Relaxed point defects in TiFeCo2 (P4/mmm)

Each is one defect in a periodic cell, named by the atoms that it adds and removes. Nearby atoms may have rearranged, and its site needn't be the most stable one. Unless it was free, the lattice is the bulk crystal's, which may come from another functional.

One interstitial H atom (Co16Fe8HTi8, net moment 45.2 μB), relaxed in r2SCAN with the lattice free:
33
Lattice="0 0 -11.6397 4.144 -4.1439 -17.4595 -4.1206 -4.1205 17.4595" pbc="T T T"
Co 2.079 -4.138 -18.932
Co 2.086 -4.149 -16.012
Co 2.079 -4.138 -13.093
Co 0.025 -6.196 -10.192
Co 1.997 -4.055 -10.192
Co -0.003 -2.06 -10.192
Ti -0.006 -4.123 -8.733
Ti -0.003 -0.005 -8.742
Co 0.017 -6.199 -7.289
Co 0.008 -2.067 -7.273
Ti 0.023 -4.152 -5.832
Co 0.014 -6.195 -4.372
Co 0.091 -2.149 -4.372
H -0.811 -0.814 -4.372
Ti 0.023 -4.152 -2.913
Co 0.017 -6.199 -1.456
Co -2.053 -4.129 -1.469
Co 0.008 -2.067 -1.472
Fe -2.034 -6.201 -0.015
Ti -0.006 -4.123 -0.012
Fe -2.057 -2.059 -0.007
Ti -0.003 -0.005 -0.003
Co -2.049 -4.132 1.447
Fe -2.034 -6.201 2.909
Fe -2.057 -2.059 2.901
Co -2.053 -4.129 4.364
Fe -2.055 -6.18 5.805
Fe -2.075 -2.077 5.784
Co -2.049 -4.121 7.267
Fe -2.055 -6.18 8.729
Fe -2.075 -2.077 8.75
Ti -4.096 -4.098 11.612
Ti -4.096 -4.098 14.562
